Relaxed structures from a DFT study of the etch step (*O)2(*S)SiF + HF(g) + H2O(g) → (*O)2SiF2 + *SH + H2O(g) (HF breaking the Si-S back bond, with H2O as the proton's relay; S in place of one of the site's O neighbours) on α-cristobalite SiO2(101) with 4.9 single silanols per nm²

They can include metastable forms, forms that only their symmetry keeps from distorting, and reference structures, such as a clean host or a free molecule. Many lattices were held, and may come from another functional. Learned potentials proposed many of the starting structures, and made any amorphous part.

A slab (2 F, 18 H, 63 O, 1 S and 32 Si atoms), relaxed in r2SCAN+rVV10 with the first 40 atoms held:
116
Lattice="12.8567 0 0 -2.0524 12.6918 0 0 0 25" pbc="T T F"
H 7.08 2.814 6
H 3.353 5.987 6
H -0.375 9.16 6
H 8.755 12.333 6
H 1.73 0.184 6.474
H 10.859 3.357 6.474
H 7.132 6.53 6.474
H 3.405 9.703 6.474
O 5.86 1.102 7.332
O 2.133 4.275 7.332
O 11.262 7.448 7.332
O 7.535 10.621 7.332
Si 6.589 2.542 7.355
Si 2.862 5.715 7.355
Si -0.866 8.888 7.355
Si 8.264 12.061 7.355
Si 2.254 0.295 7.843
O 9.267 0.518 7.774
Si 11.383 3.467 7.843
O 5.539 3.691 7.774
Si 7.656 6.64 7.843
O 1.812 6.864 7.774
Si 3.929 9.813 7.843
O 10.941 10.037 7.774
O 0 2.816 7.898
O 9.129 5.989 7.898
O 5.402 9.162 7.898
O 1.675 12.335 7.898
Si 5.232 0.017 8.345
O 2.383 1.84 8.29
Si 1.505 3.19 8.345
O 11.512 5.013 8.29
Si 10.634 6.363 8.345
O 7.785 8.186 8.29
Si 6.907 9.536 8.345
O 4.058 11.358 8.29
O 7.806 2.577 8.414
O 4.078 5.75 8.414
O 0.351 8.923 8.414
O 9.481 12.096 8.414
Si 5.376 4.893 8.842
Si 10.78 11.239 8.849
Si 9.1 1.711 8.857
O 10.404 2.668 8.867
O 6.681 5.846 8.866
Si 1.651 8.063 8.852
O 2.954 9.022 8.865
O -0.774 12.194 8.864
O 5.225 0.661 9.824
O 1.578 3.899 9.793
O 10.662 7.011 9.824
O 6.923 10.181 9.825
O 5.187 4.285 10.328
O 1.471 7.472 10.345
O 10.583 10.662 10.344
O 8.903 1.108 10.361
O 0.262 2.211 11.215
Si 4.553 0.433 11.271
Si 0.967 3.662 11.26
Si 10.037 6.862 11.299
O 5.522 8.54 11.308
Si 6.291 9.961 11.29
O 1.714 11.713 11.272
O 9.176 5.497 11.358
O 3.592 1.681 11.625
O -0.093 4.829 11.613
O 9.082 8.116 11.625
O 5.276 11.181 11.62
Si 9.572 1.422 11.806
Si 5.747 4.516 11.822
Si -1.716 10.888 11.848
O 11.049 0.788 11.904
Si 2.002 7.695 11.862
O 9.713 3.026 11.985
O 7.213 3.862 12.021
O -0.289 10.167 12.04
O 3.466 7.047 12.065
O 5.877 6.081 12.177
O 2.137 9.269 12.196
O -1.492 12.455 12.17
Si 12.576 1.133 12.293
Si 8.745 4.276 12.315
O 5.731 0.426 12.379
O 2.136 3.721 12.378
O 11.223 6.839 12.397
Si 5.002 7.432 12.378
O 7.459 10.014 12.401
Si 1.234 10.601 12.363
Si 3.413 2.811 12.78
Si -0.323 5.96 12.754
O 0.96 6.94 12.847
Si 8.811 9.223 12.779
Si 4.919 12.199 12.82
O 4.743 3.759 12.853
O 10.069 10.233 12.869
S 8.553 0.683 13.522
O -0.155 1.758 13.79
O 8.852 4.649 13.902
O 5.133 7.979 13.892
O 1.323 11.201 13.86
F 4.441 11.334 14.066
H 0.703 1.649 14.222
O 3.08 2.18 14.225
H 9.748 4.768 14.249
O -0.699 5.258 14.175
H 6.011 8.172 14.241
O 8.48 8.541 14.216
H 2.184 11.27 14.288
H -0.211 4.465 14.422
H 5.838 3.81 14.578
H 3.801 1.706 14.687
H 9.189 8.118 14.706
H 7.32 3.601 14.937
O 6.419 3.421 15.249
F 5.359 1.195 15.283
H 5.887 2.027 15.303

A slab (2 F, 18 H, 63 O, 1 S and 32 Si atoms), relaxed in r2SCAN+rVV10 with the first 40 atoms held:
116
Lattice="12.8567 0 0 -2.0524 12.6918 0 0 0 25" pbc="T T F"
H 7.08 2.814 6
H 3.353 5.987 6
H -0.375 9.16 6
H 8.755 12.333 6
H 1.73 0.184 6.474
H 10.859 3.357 6.474
H 7.132 6.53 6.474
H 3.405 9.703 6.474
O 5.86 1.102 7.332
O 2.133 4.275 7.332
O 11.262 7.448 7.332
O 7.535 10.621 7.332
Si 6.589 2.542 7.355
Si 2.862 5.715 7.355
Si -0.866 8.888 7.355
Si 8.264 12.061 7.355
Si 2.254 0.295 7.843
O 9.267 0.518 7.774
Si 11.383 3.467 7.843
O 5.539 3.691 7.774
Si 7.656 6.64 7.843
O 1.812 6.864 7.774
Si 3.929 9.813 7.843
O 10.941 10.037 7.774
O 0 2.816 7.898
O 9.129 5.989 7.898
O 5.402 9.162 7.898
O 1.675 12.335 7.898
Si 5.232 0.017 8.345
O 2.383 1.84 8.29
Si 1.505 3.19 8.345
O 11.512 5.013 8.29
Si 10.634 6.363 8.345
O 7.785 8.186 8.29
Si 6.907 9.536 8.345
O 4.058 11.358 8.29
O 7.806 2.577 8.414
O 4.078 5.75 8.414
O 0.351 8.923 8.414
O 9.481 12.096 8.414
Si 9.1 1.716 8.85
Si 5.378 4.892 8.848
O 10.403 2.673 8.859
O 6.679 5.849 8.865
Si 1.648 8.055 8.854
O 2.948 9.022 8.869
Si 10.766 11.235 8.852
O -0.775 12.181 8.871
O 1.62 3.899 9.789
O 10.763 7.082 9.78
O 6.886 10.182 9.84
O 5.25 0.57 9.874
O 5.226 4.28 10.342
O 1.484 7.39 10.32
O 10.442 10.676 10.333
O 8.906 1.163 10.366
O 9.291 5.398 11.052
Si 10.126 6.767 11.215
Si 4.595 0.305 11.327
O 11.326 0.921 11.307
Si 1.212 3.587 11.308
O 5.575 8.438 11.263
Si 6.341 9.86 11.325
O 1.709 11.611 11.306
O 0.807 2.031 11.358
O 9.118 7.943 11.623
Si 9.843 1.462 11.66
O 3.681 1.576 11.706
O -0.002 4.566 11.724
Si 5.87 4.469 11.816
Si 1.991 7.577 11.849
O -0.372 10.039 11.773
Si 11.055 10.768 11.824
O 7.363 3.869 11.937
O 5.34 11.016 11.863
O 9.864 3.048 11.97
O 3.492 7.025 12.06
Si -0.172 1.061 12.174
Si 8.892 4.312 12.183
O 5.914 6.022 12.222
O 1.981 9.14 12.205
O 2.45 3.808 12.326
O 11.293 6.65 12.322
Si 1.087 10.473 12.296
O -1.558 12.294 12.297
Si 5.035 7.374 12.369
O 7.538 9.866 12.398
O 5.727 0.19 12.503
Si 3.606 2.771 12.801
Si -0.28 5.776 12.766
O 1.01 6.742 12.831
Si 8.84 9.013 12.797
O 4.999 3.594 12.871
O 10.089 10.034 12.893
Si 4.494 11.621 13.071
S 9.413 0.477 13.452
O 12.474 1.751 13.637
F 3.521 10.495 13.612
O 9.084 4.966 13.662
O 0.918 11.063 13.802
H 8.471 1.367 13.895
O 5.199 7.978 13.862
H 9.975 4.905 14.04
H 11.698 1.432 14.123
H 6.408 2.736 14.107
O -0.707 5.144 14.207
H 6.093 8.022 14.225
O 8.496 8.258 14.193
O 3.367 2.19 14.292
H 8.822 7.356 14.299
H 2.762 1.449 14.394
H -0.301 4.3 14.436
H 1.626 10.842 14.413
F 5.143 12.011 14.454
O 7.065 2.323 14.686
H 6.573 1.64 15.154

A slab (2 F, 18 H, 63 O, 1 S and 32 Si atoms), relaxed in r2SCAN+rVV10 with the first 40 atoms held:
116
Lattice="12.8567 0 0 -2.0524 12.6918 0 0 0 25" pbc="T T F"
H 7.08 2.814 6
H 3.353 5.987 6
H -0.375 9.16 6
H 8.755 12.333 6
H 1.73 0.184 6.474
H 10.859 3.357 6.474
H 7.132 6.53 6.474
H 3.405 9.703 6.474
O 5.86 1.102 7.332
O 2.133 4.275 7.332
O 11.262 7.448 7.332
O 7.535 10.621 7.332
Si 6.589 2.542 7.355
Si 2.862 5.715 7.355
Si -0.866 8.888 7.355
Si 8.264 12.061 7.355
Si 2.254 0.295 7.843
O 9.267 0.518 7.774
Si 11.383 3.467 7.843
O 5.539 3.691 7.774
Si 7.656 6.64 7.843
O 1.812 6.864 7.774
Si 3.929 9.813 7.843
O 10.941 10.037 7.774
O 0 2.816 7.898
O 9.129 5.989 7.898
O 5.402 9.162 7.898
O 1.675 12.335 7.898
Si 5.232 0.017 8.345
O 2.383 1.84 8.29
Si 1.505 3.19 8.345
O 11.512 5.013 8.29
Si 10.634 6.363 8.345
O 7.785 8.186 8.29
Si 6.907 9.536 8.345
O 4.058 11.358 8.29
O 7.806 2.577 8.414
O 4.078 5.75 8.414
O 0.351 8.923 8.414
O 9.481 12.096 8.414
Si 1.642 8.061 8.845
Si 10.78 11.239 8.848
Si 9.101 1.716 8.86
O 10.409 2.666 8.867
Si 5.378 4.894 8.861
O 6.68 5.85 8.863
O 2.954 9.012 8.87
O -0.773 12.193 8.865
O 5.257 0.627 9.839
O 1.587 3.894 9.793
O 10.699 7.046 9.801
O 6.913 10.122 9.855
O 1.364 7.449 10.31
O 10.564 10.674 10.344
O 8.904 1.154 10.381
O 5.213 4.343 10.375
O 0.312 2.136 11.173
Si 0.975 3.608 11.249
O 9.174 5.437 11.166
Si 10.03 6.805 11.238
O 1.714 11.648 11.235
Si 4.565 0.359 11.269
Si 6.302 9.894 11.33
O 5.516 8.485 11.401
O 3.578 1.589 11.605
O -0.123 4.734 11.61
O 9.05 8.034 11.593
O 5.294 11.123 11.652
Si 9.563 1.464 11.834
Si 1.921 7.621 11.815
O 11.041 0.829 11.92
Si 5.716 4.514 11.911
O 3.387 6.953 11.893
Si -1.731 10.861 11.851
O -0.3 10.142 12.005
O 9.689 3.055 12.093
O 7.214 3.935 12.102
O 2.095 9.184 12.183
O -1.529 12.418 12.232
Si 12.579 1.125 12.292
Si 8.753 4.36 12.305
Si 1.233 10.545 12.334
O 5.712 0.335 12.417
O 2.139 3.669 12.37
O 5.765 6.065 12.375
O 11.184 6.749 12.366
Si 4.848 7.4 12.412
O 7.479 9.943 12.442
Si 3.4 2.725 12.749
Si -0.367 5.872 12.741
O 4.723 3.645 12.85
O 0.913 6.856 12.826
Si 8.838 9.125 12.763
Si 4.942 12.155 12.838
O 10.065 10.164 12.852
S 8.548 0.676 13.525
O -0.133 1.819 13.76
O 8.997 5.023 13.774
O 1.448 11.184 13.803
O 4.66 8.011 13.898
H 9.906 4.979 14.11
F 4.57 11.307 14.134
H 0.753 1.768 14.152
O 2.989 2.017 14.158
O -0.754 5.159 14.154
H 8.776 7.428 14.242
O 8.652 8.386 14.206
H -0.382 4.286 14.324
H 3.404 1.172 14.371
H 1.895 10.581 14.428
H 5.391 8.416 14.473
H 3.405 8.704 14.606
F 2.712 9.146 15.108
H 7.235 9.003 15.17
H 6.145 10.099 15.378
O 6.316 9.154 15.464

A slab (2 F, 18 H, 63 O, 1 S and 32 Si atoms), relaxed in r2SCAN+rVV10 with the first 40 atoms held:
116
Lattice="12.8567 0 0 -2.0524 12.6918 0 0 0 25" pbc="T T F"
H 7.08 2.814 6
H 3.353 5.987 6
H -0.375 9.16 6
H 8.755 12.333 6
H 1.73 0.184 6.474
H 10.859 3.357 6.474
H 7.132 6.53 6.474
H 3.405 9.703 6.474
O 5.86 1.102 7.332
O 2.133 4.275 7.332
O 11.262 7.448 7.332
O 7.535 10.621 7.332
Si 6.589 2.542 7.355
Si 2.862 5.715 7.355
Si -0.866 8.888 7.355
Si 8.264 12.061 7.355
Si 2.254 0.295 7.843
O 9.267 0.518 7.774
Si 11.383 3.467 7.843
O 5.539 3.691 7.774
Si 7.656 6.64 7.843
O 1.812 6.864 7.774
Si 3.929 9.813 7.843
O 10.941 10.037 7.774
O 0 2.816 7.898
O 9.129 5.989 7.898
O 5.402 9.162 7.898
O 1.675 12.335 7.898
Si 5.232 0.017 8.345
O 2.383 1.84 8.29
Si 1.505 3.19 8.345
O 11.512 5.013 8.29
Si 10.634 6.363 8.345
O 7.785 8.186 8.29
Si 6.907 9.536 8.345
O 4.058 11.358 8.29
O 7.806 2.577 8.414
O 4.078 5.75 8.414
O 0.351 8.923 8.414
O 9.481 12.096 8.414
Si 9.101 1.714 8.856
O 10.407 2.668 8.869
Si 5.378 4.891 8.853
O 6.679 5.848 8.865
Si 1.651 8.064 8.856
O 2.954 9.021 8.865
Si 10.778 11.237 8.851
O -0.774 12.192 8.866
O 5.22 0.648 9.833
O 1.565 3.922 9.777
O 10.678 7.035 9.809
O 6.922 10.171 9.828
O 10.554 10.666 10.343
O 8.904 1.136 10.372
O 5.216 4.285 10.35
O 1.463 7.488 10.353
O 0.34 2.175 11.209
Si 0.971 3.661 11.244
O 9.15 5.465 11.223
Si 4.562 0.413 11.285
Si 10.008 6.837 11.256
O 5.517 8.509 11.302
Si 6.285 9.929 11.286
O 1.747 11.684 11.316
O 3.579 1.642 11.646
O -0.131 4.782 11.611
O 9.038 8.075 11.597
O 5.255 11.146 11.598
Si 9.585 1.455 11.809
O 11.065 0.839 11.897
Si 5.741 4.505 11.866
Si 1.965 7.692 11.885
Si -1.749 10.86 11.854
O -0.314 10.147 12.002
O 9.693 3.045 12.055
O 7.219 3.891 12.119
O 3.434 7.055 12.087
O 5.826 6.067 12.23
O -1.527 12.422 12.204
Si 12.6 1.135 12.298
O 2.172 3.781 12.318
Si 8.76 4.342 12.32
O 2.087 9.254 12.269
O 5.759 0.43 12.386
O 11.171 6.789 12.378
Si 4.97 7.434 12.399
O 7.448 10.002 12.401
Si 1.189 10.595 12.398
Si -0.368 5.924 12.742
Si 3.376 2.803 12.764
O 0.913 6.903 12.835
Si 8.781 9.167 12.769
Si 4.927 12.159 12.802
O 4.754 3.679 12.872
O 10.043 10.174 12.861
S 8.601 0.603 13.507
O -0.129 1.796 13.779
O 8.996 4.903 13.825
O 5.109 8.02 13.895
O 1.164 11.21 13.884
H 9.914 4.908 14.138
F 4.467 11.327 14.068
H 0.759 1.768 14.169
O 2.907 2.201 14.185
O -0.756 5.217 14.159
H 5.991 8.192 14.246
O 8.434 8.445 14.18
H 1.929 11.602 14.324
H 5.837 2.945 14.363
H -0.307 4.395 14.388
H 8.933 7.665 14.441
H 3.443 1.516 14.638
H 7.071 2.044 14.589
O 6.246 2.346 15.011
H 5.355 1.251 15.216
F 4.631 0.554 15.297

A slab (2 F, 18 H, 63 O, 1 S and 32 Si atoms), relaxed in r2SCAN+rVV10 with the first 40 atoms held:
116
Lattice="12.8567 0 0 -2.0524 12.6918 0 0 0 25" pbc="T T F"
H 7.08 2.814 6
H 3.353 5.987 6
H -0.375 9.16 6
H 8.755 12.333 6
H 1.73 0.184 6.474
H 10.859 3.357 6.474
H 7.132 6.53 6.474
H 3.405 9.703 6.474
O 5.86 1.102 7.332
O 2.133 4.275 7.332
O 11.262 7.448 7.332
O 7.535 10.621 7.332
Si 6.589 2.542 7.355
Si 2.862 5.715 7.355
Si -0.866 8.888 7.355
Si 8.264 12.061 7.355
Si 2.254 0.295 7.843
O 9.267 0.518 7.774
Si 11.383 3.467 7.843
O 5.539 3.691 7.774
Si 7.656 6.64 7.843
O 1.812 6.864 7.774
Si 3.929 9.813 7.843
O 10.941 10.037 7.774
O 0 2.816 7.898
O 9.129 5.989 7.898
O 5.402 9.162 7.898
O 1.675 12.335 7.898
Si 5.232 0.017 8.345
O 2.383 1.84 8.29
Si 1.505 3.19 8.345
O 11.512 5.013 8.29
Si 10.634 6.363 8.345
O 7.785 8.186 8.29
Si 6.907 9.536 8.345
O 4.058 11.358 8.29
O 7.806 2.577 8.414
O 4.078 5.75 8.414
O 0.351 8.923 8.414
O 9.481 12.096 8.414
Si 5.377 4.892 8.844
Si 9.1 1.711 8.857
O 10.405 2.667 8.867
O 6.681 5.847 8.866
Si 1.651 8.064 8.854
O 2.954 9.021 8.865
Si 10.78 11.239 8.851
O -0.774 12.194 8.864
O 5.223 0.661 9.824
O 1.576 3.906 9.788
O 10.668 7.017 9.82
O 6.918 10.178 9.826
O 5.196 4.282 10.331
O 1.467 7.478 10.348
O 10.579 10.668 10.347
O 8.904 1.11 10.362
O 0.275 2.205 11.209
Si 4.549 0.434 11.271
Si 0.964 3.665 11.253
O 9.156 5.501 11.322
Si 10.024 6.863 11.285
O 5.509 8.548 11.318
Si 6.284 9.965 11.291
O 1.717 11.711 11.276
O 3.583 1.679 11.621
O -0.107 4.823 11.604
O 9.072 8.119 11.607
O 5.273 11.19 11.613
Si 9.569 1.435 11.807
Si 5.743 4.52 11.831
O 11.047 0.808 11.914
Si 1.987 7.696 11.87
Si -1.728 10.889 11.856
O 9.704 3.038 11.98
O -0.297 10.176 12.046
O 7.21 3.877 12.06
O 3.452 7.053 12.077
O 5.859 6.086 12.18
O 2.12 9.268 12.215
O -1.506 12.455 12.186
Si 12.578 1.142 12.297
Si 8.748 4.298 12.315
O 5.728 0.436 12.38
O 2.136 3.738 12.365
O 11.2 6.827 12.395
Si 4.988 7.439 12.388
O 7.454 10.022 12.401
Si 1.226 10.607 12.372
Si -0.342 5.951 12.747
Si 3.399 2.812 12.773
O 0.939 6.932 12.844
Si 8.799 9.214 12.772
Si 4.915 12.204 12.816
O 4.739 3.747 12.855
O 10.059 10.222 12.87
S 8.55 0.687 13.52
O -0.145 1.788 13.785
O 8.908 4.701 13.886
O 5.124 7.981 13.903
O 1.311 11.22 13.864
F 4.439 11.337 14.059
H 0.721 1.692 14.208
O 3.036 2.182 14.21
H 9.817 4.79 14.207
O -0.723 5.233 14.16
O 8.457 8.509 14.194
H 6.004 8.166 14.251
H 2.169 11.299 14.297
H -0.256 4.421 14.387
H 5.83 3.633 14.5
H 9.114 7.946 14.61
H 3.724 1.659 14.674
H 7.269 3.352 14.969
O 6.343 3.251 15.231
F 5.211 1.066 15.309
H 5.761 1.887 15.326

A slab (2 F, 18 H, 63 O, 1 S and 32 Si atoms), relaxed in r2SCAN+rVV10 with the first 40 atoms held:
116
Lattice="12.8567 0 0 -2.0524 12.6918 0 0 0 25" pbc="T T F"
H 7.08 2.814 6
H 3.353 5.987 6
H -0.375 9.16 6
H 8.755 12.333 6
H 1.73 0.184 6.474
H 10.859 3.357 6.474
H 7.132 6.53 6.474
H 3.405 9.703 6.474
O 5.86 1.102 7.332
O 2.133 4.275 7.332
O 11.262 7.448 7.332
O 7.535 10.621 7.332
Si 6.589 2.542 7.355
Si 2.862 5.715 7.355
Si -0.866 8.888 7.355
Si 8.264 12.061 7.355
Si 2.254 0.295 7.843
O 9.267 0.518 7.774
Si 11.383 3.467 7.843
O 5.539 3.691 7.774
Si 7.656 6.64 7.843
O 1.812 6.864 7.774
Si 3.929 9.813 7.843
O 10.941 10.037 7.774
O 0 2.816 7.898
O 9.129 5.989 7.898
O 5.402 9.162 7.898
O 1.675 12.335 7.898
Si 5.232 0.017 8.345
O 2.383 1.84 8.29
Si 1.505 3.19 8.345
O 11.512 5.013 8.29
Si 10.634 6.363 8.345
O 7.785 8.186 8.29
Si 6.907 9.536 8.345
O 4.058 11.358 8.29
O 7.806 2.577 8.414
O 4.078 5.75 8.414
O 0.351 8.923 8.414
O 9.481 12.096 8.414
Si 1.644 8.063 8.848
Si 10.782 11.24 8.843
Si 9.102 1.715 8.856
O 10.408 2.666 8.868
Si 5.377 4.892 8.857
O 6.68 5.848 8.864
O 2.953 9.016 8.869
O -0.773 12.195 8.865
O 5.25 0.637 9.835
O 1.585 3.898 9.791
O 10.679 7.027 9.812
O 6.923 10.136 9.851
O 1.381 7.481 10.328
O 10.58 10.668 10.337
O 8.919 1.123 10.369
O 5.199 4.312 10.355
O 0.257 2.185 11.177
Si 0.962 3.638 11.247
O 1.719 11.634 11.213
Si 4.549 0.359 11.256
O 9.174 5.486 11.279
Si 10.046 6.844 11.281
Si 6.314 9.883 11.324
O 5.55 8.467 11.363
O 3.552 1.575 11.608
O -0.108 4.783 11.61
O 9.109 8.111 11.617
O 5.291 11.106 11.655
Si 9.578 1.462 11.812
Si 1.965 7.634 11.83
Si -1.718 10.894 11.837
Si 5.73 4.483 11.881
O 3.425 6.964 11.877
O 11.04 0.799 11.962
O 9.705 3.051 12.027
O 7.22 3.875 12.04
O -0.299 10.156 12.029
O 2.116 9.199 12.228
O -1.485 12.458 12.169
Si 12.585 1.138 12.289
Si 8.742 4.33 12.328
O 5.799 6.034 12.32
Si 1.238 10.548 12.325
O 5.695 0.33 12.405
O 2.133 3.672 12.363
O 11.228 6.8 12.378
Si 4.9 7.382 12.395
O 7.468 9.943 12.459
Si 3.394 2.731 12.738
O 4.73 3.628 12.831
Si -0.337 5.91 12.757
O 0.959 6.875 12.845
Si 8.86 9.179 12.804
Si 4.918 12.142 12.825
O 10.056 10.272 12.858
S 8.5 0.715 13.506
O -0.112 1.785 13.775
O 1.414 11.23 13.795
O 8.888 4.818 13.859
O 4.731 7.972 13.873
H 0.791 1.779 14.131
F 4.519 11.32 14.128
O 2.974 2.04 14.156
H 9.766 5.051 14.186
O -0.705 5.2 14.171
H -0.345 4.322 14.341
O 8.832 8.509 14.267
H 3.41 1.213 14.39
H 5.405 8.413 14.415
H 2.08 10.837 14.368
H 7.987 8.352 14.715
H 7.57 11.807 14.8
H 8.713 10.844 15.225
F 6.513 9.101 15.528
H 6.98 9.988 15.504
O 7.83 11.15 15.473

A slab (2 F, 16 H, 62 O, 1 S and 32 Si atoms), relaxed in r2SCAN+rVV10 with the first 40 atoms held:
113
Lattice="12.8567 0 0 -2.0524 12.6918 0 0 0 25" pbc="T T F"
H 7.08 2.814 6
H 3.353 5.987 6
H -0.375 9.16 6
H 8.755 12.333 6
H 1.73 0.184 6.474
H 10.859 3.357 6.474
H 7.132 6.53 6.474
H 3.405 9.703 6.474
O 5.86 1.102 7.332
O 2.133 4.275 7.332
O 11.262 7.448 7.332
O 7.535 10.621 7.332
Si 6.589 2.542 7.355
Si 2.862 5.715 7.355
Si -0.866 8.888 7.355
Si 8.264 12.061 7.355
Si 2.254 0.295 7.843
O 9.267 0.518 7.774
Si 11.383 3.467 7.843
O 5.539 3.691 7.774
Si 7.656 6.64 7.843
O 1.812 6.864 7.774
Si 3.929 9.813 7.843
O 10.941 10.037 7.774
O 0 2.816 7.898
O 9.129 5.989 7.898
O 5.402 9.162 7.898
O 1.675 12.335 7.898
Si 5.232 0.017 8.345
O 2.383 1.84 8.29
Si 1.505 3.19 8.345
O 11.512 5.013 8.29
Si 10.634 6.363 8.345
O 7.785 8.186 8.29
Si 6.907 9.536 8.345
O 4.058 11.358 8.29
O 7.806 2.577 8.414
O 4.078 5.75 8.414
O 0.351 8.923 8.414
O 9.481 12.096 8.414
O 10.413 2.661 8.85
Si 9.104 1.716 8.856
Si 5.375 4.891 8.851
O 6.678 5.845 8.862
Si 1.647 8.056 8.856
O 2.951 9.019 8.871
Si 10.769 11.24 8.853
O -0.768 12.178 8.867
O 1.621 3.922 9.773
O 10.739 7.057 9.793
O 6.885 10.156 9.844
O 5.256 0.545 9.886
O 5.184 4.288 10.342
O 1.45 7.419 10.331
O 8.945 1.181 10.383
O 10.435 10.746 10.353
O 0.424 2.112 11.142
O 8.971 5.703 11.144
Si 1.033 3.603 11.227
Si 10.032 6.915 11.222
Si 4.569 0.258 11.32
O 5.57 8.373 11.257
Si 6.276 9.829 11.299
O 1.674 11.568 11.275
O -0.118 4.668 11.588
O 9.211 8.246 11.558
O 3.609 1.509 11.661
O 9.815 3.322 11.668
O 5.189 10.953 11.727
Si 9.646 1.707 11.758
O 11.07 0.975 11.947
Si 5.741 4.444 11.856
Si 1.897 7.592 11.88
O -0.472 10.114 11.893
Si 10.993 10.914 11.86
O 7.257 3.893 11.985
O 3.406 7.07 12.1
Si 8.766 4.459 12.153
Si 12.624 1.187 12.296
O 2.227 3.688 12.318
O 5.77 5.983 12.312
O 1.842 9.139 12.287
Si 1.02 10.514 12.335
O -1.553 12.448 12.26
O 11.161 6.676 12.354
Si 4.959 7.377 12.396
O 7.414 9.93 12.434
O 5.666 0.134 12.541
Si 3.436 2.7 12.745
Si -0.398 5.784 12.726
O 4.806 3.551 12.837
O 0.899 6.74 12.831
Si 8.796 9.192 12.797
O 9.954 10.31 12.942
Si 4.459 11.532 13.025
H 7.561 1.987 13.252
S 8.669 1.29 13.555
F 3.448 10.466 13.612
O -0.05 1.935 13.737
O 9.022 4.933 13.686
O 0.938 11.217 13.808
O 5.13 8.04 13.862
H 9.928 4.846 14.02
H 0.846 1.898 14.111
O -0.798 5.039 14.119
O 2.969 2.053 14.169
H -0.479 4.131 14.226
H 6.023 8.114 14.22
O 8.505 8.348 14.152
H 3.264 1.152 14.349
H 8.948 7.504 14.288
F 5.336 11.713 14.312
H 1.576 10.883 14.444

A slab (2 F, 16 H, 62 O, 1 S and 32 Si atoms), relaxed in r2SCAN+rVV10 with the first 40 atoms held:
113
Lattice="12.8567 0 0 -2.0524 12.6918 0 0 0 25" pbc="T T F"
H 7.08 2.814 6
H 3.353 5.987 6
H -0.375 9.16 6
H 8.755 12.333 6
H 1.73 0.184 6.474
H 10.859 3.357 6.474
H 7.132 6.53 6.474
H 3.405 9.703 6.474
O 5.86 1.102 7.332
O 2.133 4.275 7.332
O 11.262 7.448 7.332
O 7.535 10.621 7.332
Si 6.589 2.542 7.355
Si 2.862 5.715 7.355
Si -0.866 8.888 7.355
Si 8.264 12.061 7.355
Si 2.254 0.295 7.843
O 9.267 0.518 7.774
Si 11.383 3.467 7.843
O 5.539 3.691 7.774
Si 7.656 6.64 7.843
O 1.812 6.864 7.774
Si 3.929 9.813 7.843
O 10.941 10.037 7.774
O 0 2.816 7.898
O 9.129 5.989 7.898
O 5.402 9.162 7.898
O 1.675 12.335 7.898
Si 5.232 0.017 8.345
O 2.383 1.84 8.29
Si 1.505 3.19 8.345
O 11.512 5.013 8.29
Si 10.634 6.363 8.345
O 7.785 8.186 8.29
Si 6.907 9.536 8.345
O 4.058 11.358 8.29
O 7.806 2.577 8.414
O 4.078 5.75 8.414
O 0.351 8.923 8.414
O 9.481 12.096 8.414
O 10.414 2.662 8.849
Si 9.106 1.717 8.858
Si 5.375 4.89 8.854
O 6.678 5.845 8.861
Si 1.648 8.058 8.856
O 2.952 9.019 8.871
Si 10.769 11.24 8.852
O -0.77 12.179 8.867
O 1.61 3.907 9.781
O 10.737 7.066 9.789
O 6.88 10.157 9.842
O 5.256 0.545 9.885
O 5.185 4.287 10.345
O 1.45 7.44 10.338
O 8.954 1.193 10.39
O 10.439 10.74 10.351
O 8.96 5.719 11.134
O 0.348 2.14 11.166
Si 1.01 3.611 11.236
Si 10.02 6.932 11.213
O 5.601 8.319 11.229
O 1.624 11.575 11.232
Si 4.548 0.247 11.306
Si 6.252 9.8 11.281
O 9.191 8.263 11.54
O 3.595 1.501 11.648
O -0.107 4.713 11.591
O 9.821 3.348 11.675
O 5.104 10.871 11.685
Si 9.612 1.738 11.781
Si 5.737 4.424 11.864
Si 1.899 7.628 11.885
O -0.497 10.117 11.938
Si 10.969 10.92 11.866
O 11.015 0.984 12.041
O 7.261 3.893 11.984
O 3.403 7.093 12.108
Si 8.759 4.482 12.153
Si 12.585 1.199 12.328
O 2.207 3.669 12.326
O 5.75 5.958 12.34
O 11.15 6.707 12.348
O 1.862 9.181 12.285
Si 1.004 10.538 12.327
O -1.591 12.46 12.253
Si 4.966 7.365 12.392
O 7.38 9.943 12.424
O 5.63 0.083 12.53
Si 3.423 2.682 12.741
Si -0.401 5.828 12.725
O 4.792 3.532 12.832
O 0.888 6.794 12.839
Si 8.764 9.199 12.783
O 9.915 10.324 12.94
Si 4.453 11.502 13.001
S 8.422 1.483 13.495
O 9.017 4.994 13.675
F 3.477 10.488 13.728
O -0.049 1.923 13.774
O 5.151 8.065 13.839
O 0.962 11.266 13.789
H 9.281 0.602 14.027
H 9.92 4.896 14.016
H 0.86 1.894 14.117
O -0.803 5.087 14.12
O 8.469 8.341 14.128
O 2.958 2.02 14.16
H -0.46 4.192 14.249
H 8.876 7.473 14.233
H 6.048 8.131 14.19
F 5.482 11.689 14.174
H 3.237 1.109 14.315
H 1.628 10.948 14.405
